Relaxed structures: P-1 Ca2V2O7(001) on Fd-3m C(111)

1 cell of Ca2V2O7(001) on 8 of C(111), with [100] along [2-31]; the film is strained by +0.3% and −4.2% in the plane and +1.2% along its normal. The learned potential PET-MAD placed the film on the substrate, for up to three pairs of terminations. DFT then relaxed up to 6 Å on each side of the interface, with the rest of the substrate held and the rest of the film rigid, and the same atoms of each slab alone.

The interface (112 C, 12 Ca, 8 H, 42 O and 12 V atoms), relaxed in r2SCAN+rVV10:
186
Lattice="-1.2582 6.5379 0 -6.2911 -2.1793 0 0 0 48" pbc="T T F"
H -5.031 -1.453 6.633
H -6.289 0.726 6.633
H -3.773 0.726 6.633
H -1.257 0.726 6.633
H -5.031 2.905 6.633
H -2.515 2.905 6.633
H -3.773 5.085 6.633
H -1.257 5.085 6.633
C -5.032 -1.453 7.733
C -6.291 0.726 7.733
C -3.774 0.726 7.733
C -1.258 0.726 7.733
C -5.032 2.905 7.733
C -2.516 2.905 7.733
C -3.774 5.085 7.733
C -1.258 5.085 7.733
C -6.29 -0.727 8.217
C -3.774 -0.727 8.217
C -5.032 1.452 8.217
C -2.516 1.452 8.217
C -6.29 3.632 8.217
C -3.774 3.632 8.217
C -1.258 3.632 8.217
C -2.516 5.811 8.217
C -6.291 -0.727 9.759
C -3.775 -0.727 9.759
C -5.033 1.453 9.759
C -2.516 1.453 9.759
C -6.291 3.632 9.759
C -3.775 3.632 9.759
C -1.258 3.632 9.759
C -2.516 5.811 9.759
C -5.033 0 10.272
C -2.516 0 10.272
C 0 0 10.272
C -6.291 2.179 10.272
C -3.774 2.179 10.272
C -1.258 2.179 10.272
C -5.033 4.358 10.272
C -2.516 4.358 10.272
C -5.033 0 11.809
C -2.517 0 11.809
C 0 0 11.809
C -6.291 2.179 11.809
C -3.775 2.179 11.809
C -1.258 2.179 11.809
C -5.033 4.359 11.809
C -2.517 4.359 11.809
C -5.033 -1.453 12.323
C -6.291 0.726 12.323
C -3.775 0.726 12.323
C -1.258 0.726 12.323
C -5.033 2.906 12.323
C -2.517 2.906 12.323
C -3.775 5.085 12.323
C -1.258 5.085 12.323
C -5.033 -1.453 13.864
C -6.291 0.726 13.864
C -3.775 0.726 13.864
C -1.258 0.726 13.864
C -5.033 2.906 13.864
C -2.517 2.906 13.864
C -3.775 5.085 13.864
C -1.258 5.085 13.864
C -6.291 -0.726 14.378
C -3.775 -0.726 14.378
C -5.033 1.453 14.378
C -2.517 1.453 14.378
C -6.291 3.632 14.378
C -3.775 3.632 14.378
C -1.258 3.632 14.378
C -2.517 5.811 14.378
C -6.291 -0.726 15.919
C -3.775 -0.726 15.919
C -5.033 1.453 15.919
C -2.517 1.453 15.919
C -6.291 3.632 15.919
C -3.775 3.632 15.919
C -1.258 3.632 15.919
C -2.517 5.811 15.919
C -5.033 0 16.433
C -2.517 0 16.433
C 0 0 16.433
C -6.291 2.179 16.433
C -3.775 2.179 16.433
C -1.258 2.179 16.433
C -5.033 4.359 16.433
C -2.517 4.359 16.433
C -5.043 -0.001 17.98
C -2.514 0.002 17.984
C -6.292 2.177 17.994
C -3.775 2.171 17.995
C -1.259 2.172 17.988
C -7.547 4.354 17.975
C -5.032 4.364 17.983
C -2.523 4.355 17.972
C -5.035 -1.453 18.474
C -6.3 0.723 18.503
C -3.779 0.713 18.489
C -1.252 0.722 18.485
C -5.026 2.917 18.455
C -2.515 2.894 18.463
C -3.776 5.093 18.484
C -1.267 5.078 18.473
C -5.045 -1.484 20.02
C -3.786 5.05 20.042
C -1.255 5.063 20.018
C -6.301 0.716 20.088
C -3.8 0.713 20.114
C -2.529 2.88 20.09
C -1.245 0.721 20.155
C -5.052 2.872 20.262
C -2.518 1.425 20.384
C -6.311 3.611 20.443
C -3.792 3.602 20.397
C -6.259 -0.734 20.537
C -1.277 3.639 20.547
C -3.796 -0.777 20.564
C -5.058 1.418 20.604
C -2.51 5.76 20.574
O -3.886 -0.858 21.968
O -2.446 5.61 21.955
O -1.023 2.189 22.649
V -1.886 3.854 22.599
V -5.582 -0.323 22.774
Ca -5.365 3.317 23.014
O -3.241 3.097 23.199
Ca -2.532 0.65 23.438
O -4.892 0.936 23.706
O -5.647 -1.604 23.846
O -0.962 4.544 23.765
O -3.45 5.49 25.071
O -5.199 3.375 25.516
O -2.826 1.649 25.579
Ca -1.196 5.74 25.745
Ca -4.984 0.963 26.081
O -0.885 3.508 26.145
V -4.249 4.579 26.267
V -1.903 2.349 26.761
O -0.572 1.093 26.926
O -3.958 -0.875 27.138
O -3.133 3.794 27.367
O -7.142 3.5 28.105
O -5.053 1.63 28.357
O -2.184 1.8 28.538
V -0.826 0.581 28.727
V -6.043 2.717 29.201
Ca -3.977 -0.174 29.418
O -1.776 -0.602 29.453
O -6.15 -0.855 29.84
Ca -2.82 3.681 29.811
O -5.109 3.909 30.016
O -6.874 1.873 30.418
O -2.617 1.934 31.414
O -4.384 -0.106 31.81
Ca -6.673 0.126 32.02
O -3.347 4.661 31.989
O -0.171 0.048 32.377
Ca -5.52 3.977 32.408
V -3.452 1.087 32.626
V -2.382 5.405 33.103
O -1.024 4.185 33.293
O -4.445 2.172 33.467
O -2.355 0.304 33.725
O -6.364 0.011 34.464
O -5.533 4.679 34.715
O -2.65 4.865 34.913
V -1.287 3.659 35.102
V -5.223 -0.738 35.537
Ca -4.415 2.872 35.68
O -2.21 2.481 35.84
O -6.607 2.22 36.207
Ca -1.95 0.243 36.29
O -4.238 0.454 36.274
O -6.008 -1.515 36.829
O -3.028 5.012 37.898
O -4.722 2.83 37.975
Ca -7.016 3.216 38.37
O -2.377 1.172 38.464
Ca -4.606 0.514 38.589
V -4.038 4.09 38.901
O -6.744 1.049 39.067
O -5.439 4.919 39.363
V -1.713 2.194 39.664
O -3.111 3.309 40.163
O -1.146 1.268 40.845

The slab of Fd-3m C(111) alone (112 C and 8 H atoms), relaxed in r2SCAN+rVV10:
120
Lattice="-1.2582 6.5379 0 -6.2911 -2.1793 0 0 0 28" pbc="T T F"
H -5.031 -1.453 7.019
H -6.289 0.726 7.019
H -3.773 0.726 7.019
H -1.257 0.726 7.019
H -5.031 2.905 7.019
H -2.515 2.905 7.019
H -3.773 5.085 7.019
H -1.257 5.085 7.019
C -5.032 -1.453 8.119
C -6.291 0.726 8.119
C -3.774 0.726 8.119
C -1.258 0.726 8.119
C -5.032 2.905 8.119
C -2.516 2.905 8.119
C -3.774 5.085 8.119
C -1.258 5.085 8.119
C -6.29 -0.727 8.603
C -3.774 -0.727 8.603
C -5.032 1.452 8.603
C -2.516 1.452 8.603
C -6.29 3.632 8.603
C -3.774 3.632 8.603
C -1.258 3.632 8.603
C -2.516 5.811 8.603
C -6.291 -0.727 10.145
C -3.775 -0.727 10.145
C -5.033 1.453 10.145
C -2.516 1.453 10.145
C -6.291 3.632 10.145
C -3.775 3.632 10.145
C -1.258 3.632 10.145
C -2.516 5.811 10.145
C -5.033 0 10.658
C -2.516 0 10.658
C 0 0 10.658
C -6.291 2.179 10.658
C -3.774 2.179 10.658
C -1.258 2.179 10.658
C -5.033 4.358 10.658
C -2.516 4.358 10.658
C -5.033 0 12.195
C -2.517 0 12.195
C 0 0 12.195
C -6.291 2.179 12.195
C -3.775 2.179 12.195
C -1.258 2.179 12.195
C -5.033 4.359 12.195
C -2.517 4.359 12.195
C -5.033 -1.453 12.709
C -6.291 0.726 12.709
C -3.775 0.726 12.709
C -1.258 0.726 12.709
C -5.033 2.906 12.709
C -2.517 2.906 12.709
C -3.775 5.085 12.709
C -1.258 5.085 12.709
C -5.033 -1.453 14.25
C -6.291 0.726 14.25
C -3.775 0.726 14.25
C -1.258 0.726 14.25
C -5.033 2.906 14.25
C -2.517 2.906 14.25
C -3.775 5.085 14.25
C -1.258 5.085 14.25
C -6.291 -0.726 14.764
C -3.775 -0.726 14.764
C -5.033 1.453 14.764
C -2.517 1.453 14.764
C -6.291 3.632 14.764
C -3.775 3.632 14.764
C -1.258 3.632 14.764
C -2.517 5.811 14.764
C -6.291 -0.726 16.305
C -3.775 -0.726 16.305
C -5.033 1.453 16.305
C -2.517 1.453 16.305
C -6.291 3.632 16.305
C -3.775 3.632 16.305
C -1.258 3.632 16.305
C -2.517 5.811 16.305
C -5.033 0 16.818
C -2.517 0 16.818
C 0 0 16.818
C -6.291 2.179 16.818
C -3.775 2.179 16.818
C -1.258 2.179 16.818
C -5.033 4.359 16.818
C -2.517 4.359 16.818
C -5.032 0 18.376
C -2.515 0 18.376
C 0 0.001 18.375
C -6.293 2.179 18.376
C -3.776 2.178 18.376
C -1.258 2.181 18.374
C -5.033 4.357 18.375
C -2.516 4.358 18.375
C -5.032 -1.453 18.858
C -6.29 0.726 18.858
C -3.774 0.726 18.86
C -1.258 0.728 18.858
C -5.034 2.904 18.858
C -2.517 2.905 18.858
C -3.775 5.084 18.857
C -1.259 5.086 18.858
C -5.033 -1.455 20.546
C -6.29 0.725 20.546
C -3.773 0.727 20.546
C -1.257 0.724 20.546
C -5.032 2.905 20.547
C -2.517 2.906 20.545
C -3.776 5.086 20.546
C -1.258 5.082 20.546
C -6.291 -0.728 20.813
C -3.776 -0.726 20.813
C -5.032 1.452 20.812
C -2.514 1.453 20.812
C -6.291 3.63 20.813
C -3.774 3.633 20.812
C -1.258 3.63 20.813
C -2.516 5.809 20.814

The strained slab of P-1 Ca2V2O7(001) alone (12 Ca, 42 O and 12 V atoms), relaxed in r2SCAN+rVV10:
66
Lattice="-1.2582 6.5379 0 -6.2911 -2.1793 0 0 0 33.6" pbc="T T F"
O -1.884 4.797 6.892
O -6.188 0.576 7.549
V -1.3 3.869 8.061
O -3.87 -1.05 8.347
O -2.552 2.827 8.663
V -5.262 -0.207 8.813
Ca -4.689 3.355 9.121
Ca -2.269 0.658 9.334
O -6.92 2.712 9.255
O -4.565 1.047 9.74
O -6.265 -1.122 9.832
O -3.283 5.406 10.887
O -5.064 3.441 11.44
Ca -7.344 3.628 11.427
O -2.682 1.668 11.497
O -0.777 3.571 11.879
Ca -4.869 0.999 12.027
V -4.068 4.627 12.18
V -1.709 2.395 12.609
O -0.351 1.178 12.796
O -3.723 -0.777 13.03
O -2.933 3.86 13.242
O -6.942 3.566 13.98
O -4.853 1.696 14.232
O -1.984 1.865 14.413
V -0.626 0.647 14.602
V -5.843 2.782 15.076
O -1.576 -0.536 15.327
Ca -3.777 -0.108 15.293
O -5.95 -0.789 15.715
Ca -2.62 3.747 15.686
O -4.91 3.975 15.89
O -6.675 1.939 16.293
O -2.417 1.999 17.289
O -4.185 -0.04 17.684
Ca -6.473 0.191 17.895
O -3.147 4.727 17.864
O -6.263 -2.066 18.252
Ca -5.32 4.042 18.283
V -3.252 1.153 18.501
V -2.182 5.471 18.978
O -0.824 4.251 19.168
O -4.245 2.238 19.342
O -2.155 0.37 19.6
O -6.164 0.077 20.338
O -5.333 4.745 20.59
O -2.45 4.931 20.788
V -1.087 3.725 20.977
V -5.023 -0.673 21.412
Ca -4.215 2.938 21.555
O -2.01 2.547 21.715
O -4.038 0.52 22.148
O -6.407 2.286 22.082
Ca -1.75 0.309 22.165
O -5.808 -1.449 22.704
O -2.828 5.078 23.773
O -4.522 2.896 23.85
Ca -6.816 3.282 24.245
O -2.177 1.238 24.339
Ca -4.407 0.58 24.464
V -3.838 4.156 24.776
O -6.544 1.115 24.942
O -5.239 4.985 25.238
V -1.514 2.26 25.539
O -2.911 3.375 26.038
O -0.946 1.334 26.72

The interface (112 C, 12 Ca, 8 H, 42 O and 12 V atoms), relaxed in r2SCAN+rVV10:
186
Lattice="-1.2582 6.5379 0 -6.2911 -2.1793 0 0 0 48" pbc="T T F"
H -5.031 -1.453 7.226
H -6.289 0.726 7.226
H -3.773 0.726 7.226
H -1.257 0.726 7.226
H -5.031 2.905 7.226
H -2.515 2.905 7.226
H -3.773 5.085 7.226
H -1.257 5.085 7.226
C -5.032 -1.453 8.326
C -6.291 0.726 8.326
C -3.774 0.726 8.326
C -1.258 0.726 8.326
C -5.032 2.905 8.326
C -2.516 2.905 8.326
C -3.774 5.085 8.326
C -1.258 5.085 8.326
C -6.29 -0.727 8.81
C -3.774 -0.727 8.81
C -5.032 1.452 8.81
C -2.516 1.452 8.81
C -6.29 3.632 8.81
C -3.774 3.632 8.81
C -1.258 3.632 8.81
C -2.516 5.811 8.81
C -6.291 -0.727 10.352
C -3.775 -0.727 10.352
C -5.033 1.453 10.352
C -2.516 1.453 10.352
C -6.291 3.632 10.352
C -3.775 3.632 10.352
C -1.258 3.632 10.352
C -2.516 5.811 10.352
C -5.033 0 10.864
C -2.516 0 10.864
C 0 0 10.864
C -6.291 2.179 10.864
C -3.774 2.179 10.864
C -1.258 2.179 10.864
C -5.033 4.358 10.864
C -2.516 4.358 10.864
C -5.033 0 12.402
C -2.517 0 12.402
C 0 0 12.402
C -6.291 2.179 12.402
C -3.775 2.179 12.402
C -1.258 2.179 12.402
C -5.033 4.359 12.402
C -2.517 4.359 12.402
C -5.033 -1.453 12.916
C -6.291 0.726 12.916
C -3.775 0.726 12.916
C -1.258 0.726 12.916
C -5.033 2.906 12.916
C -2.517 2.906 12.916
C -3.775 5.085 12.916
C -1.258 5.085 12.916
C -5.033 -1.453 14.457
C -6.291 0.726 14.457
C -3.775 0.726 14.457
C -1.258 0.726 14.457
C -5.033 2.906 14.457
C -2.517 2.906 14.457
C -3.775 5.085 14.457
C -1.258 5.085 14.457
C -6.291 -0.726 14.97
C -3.775 -0.726 14.97
C -5.033 1.453 14.97
C -2.517 1.453 14.97
C -6.291 3.632 14.97
C -3.775 3.632 14.97
C -1.258 3.632 14.97
C -2.517 5.811 14.97
C -6.291 -0.726 16.512
C -3.775 -0.726 16.512
C -5.033 1.453 16.512
C -2.517 1.453 16.512
C -6.291 3.632 16.512
C -3.775 3.632 16.512
C -1.258 3.632 16.512
C -2.517 5.811 16.512
C -5.033 0 17.025
C -2.517 0 17.025
C 0 0 17.025
C -6.291 2.179 17.025
C -3.775 2.179 17.025
C -1.258 2.179 17.025
C -5.033 4.359 17.025
C -2.517 4.359 17.025
C -5.033 0.004 18.572
C -2.518 -0.003 18.57
C -0.004 -0.002 18.579
C -6.287 2.181 18.568
C -3.768 2.182 18.578
C -1.265 2.179 18.568
C -5.03 4.356 18.595
C -2.517 4.357 18.581
C -5.041 -1.449 19.055
C -6.298 0.725 19.053
C -3.766 0.728 19.067
C -1.269 0.729 19.062
C -5.028 2.902 19.075
C -2.513 2.906 19.103
C -3.766 5.091 19.062
C -1.255 5.077 19.066
C -6.27 0.708 20.626
C -3.788 0.708 20.636
C -1.253 0.713 20.685
C -5.028 2.898 20.712
C -2.533 2.908 20.688
C -1.245 5.092 20.661
C -5.023 -1.468 20.791
C -3.783 5.072 20.762
C -6.287 -0.737 20.972
C -5.029 1.431 21.032
C -2.518 5.794 20.963
C -3.772 -0.729 21.078
C -6.279 3.618 21.071
C -1.234 3.623 21.138
C -2.546 1.443 21.173
C -3.773 3.624 21.2
O -2.69 1.41 22.619
O -1.076 3.655 22.554
O -0.708 -0.243 23.319
Ca -5.073 1.959 23.361
Ca -4.122 5.453 23.474
O -5.056 -0.384 23.557
V -1.987 2.701 23.767
V -5.964 -1.616 24.294
O -5.814 3.75 24.517
O -3.086 3.653 24.598
O -0.94 1.975 24.908
O -4.915 1.683 25.69
O -2.843 -0.217 25.817
O -6.222 -2.149 26.107
V -6.141 3.175 26.291
V -3.766 0.885 26.715
Ca -2.999 4.553 26.921
O -0.808 4.16 26.982
Ca -0.528 1.911 27.355
O -5.141 3.864 27.398
O -2.81 2.067 27.519
O -4.578 0.051 27.942
O -0.321 0.112 28.938
O -3.347 4.61 29.333
O -1.051 2.839 29.513
Ca -5.635 4.842 29.543
Ca -3.224 2.155 29.932
O -5.424 2.585 29.9
V -2.414 5.803 30.15
V -6.377 1.404 30.627
O -5.019 0.184 30.816
O -2.149 0.35 30.991
O -1.317 5.02 31.249
O -5.326 4.727 31.987
O -3.237 2.857 32.239
O -6.66 0.847 32.42
V -5.301 -0.371 32.608
V -4.227 3.943 33.083
O -6.251 -1.554 33.334
Ca -2.161 1.052 33.3
O -4.334 0.371 33.722
Ca -1.004 4.908 33.693
O -3.293 5.136 33.897
O -5.058 3.1 34.3
O -0.801 3.16 35.296
O -2.585 1.109 35.676
O -1.53 5.848 35.915
Ca -4.874 1.364 35.967
O -4.684 -0.926 36.224
Ca -3.735 5.202 36.271
V -1.645 2.298 36.471
V -6.837 4.424 36.997
O -5.495 3.253 37.246
O -2.651 3.385 37.286
O -0.536 1.556 37.561
O -4.693 1.226 38.449
O -2.536 -0.668 38.535
O -7.124 3.959 38.839
V -5.765 2.718 39.111
V -3.383 0.514 39.439
Ca -2.673 4.055 39.465
Ca -6.336 -0.534 39.823
O -6.777 1.683 40
O -2.314 1.706 40.035
O -4.742 3.425 40.149
O -4.201 -0.245 40.661

The strained slab of P-1 Ca2V2O7(001) alone (12 Ca, 42 O and 12 V atoms), relaxed in r2SCAN+rVV10:
66
Lattice="-1.2582 6.5379 0 -6.2911 -2.1793 0 0 0 32" pbc="T T F"
O -1.073 3.445 6.955
O -1.786 6.318 7.468
O -4.776 -0.662 7.65
O -2.963 1.499 7.582
Ca -5.23 1.547 7.781
Ca -2.588 -0.852 8.146
V -1.892 2.691 8.178
V -5.804 -1.698 8.519
O -5.713 3.576 8.78
O -2.735 3.875 9.086
O -0.596 1.97 9.176
O -4.733 1.633 10.049
O -2.616 -0.192 10.328
O -7.324 4.32 10.374
V -5.987 3.134 10.614
V -3.622 0.899 11.143
O -6.885 1.946 11.385
Ca -2.795 4.53 11.355
Ca -0.394 1.844 11.666
O -4.998 3.883 11.696
O -2.681 2.091 11.939
O -4.464 0.04 12.324
O -0.206 0.101 13.32
O -3.232 4.599 13.715
O -0.936 2.828 13.895
Ca -5.52 4.831 13.925
Ca -3.11 2.144 14.314
O -5.31 2.574 14.282
V -2.299 5.792 14.531
V -6.262 1.393 15.008
O -4.904 0.173 15.198
O -2.034 0.339 15.373
O -1.203 5.01 15.631
O -5.212 4.716 16.369
O -3.123 2.846 16.621
O -6.545 0.836 16.802
V -5.186 -0.382 16.99
V -4.112 3.932 17.465
O -6.137 -1.565 17.716
Ca -2.046 1.042 17.682
O -4.22 0.361 18.103
Ca -7.181 2.717 18.075
O -3.179 5.125 18.279
O -4.944 3.089 18.682
O -0.686 3.149 19.678
O -2.47 1.098 20.058
Ca -4.76 1.353 20.348
O -1.415 5.837 20.297
O -4.57 -0.937 20.605
Ca -3.621 5.191 20.653
V -1.531 2.287 20.853
V -6.723 4.413 21.379
O -5.38 3.242 21.628
O -2.537 3.374 21.668
O -0.421 1.545 21.943
O -4.579 1.215 22.831
O -2.422 -0.679 22.917
O -7.01 3.948 23.221
V -5.651 2.708 23.493
V -3.269 0.503 23.821
Ca -2.559 4.045 23.847
Ca -6.221 -0.545 24.205
O -6.663 1.672 24.382
O -2.2 1.695 24.417
O -4.627 3.414 24.53
O -4.087 -0.256 25.043
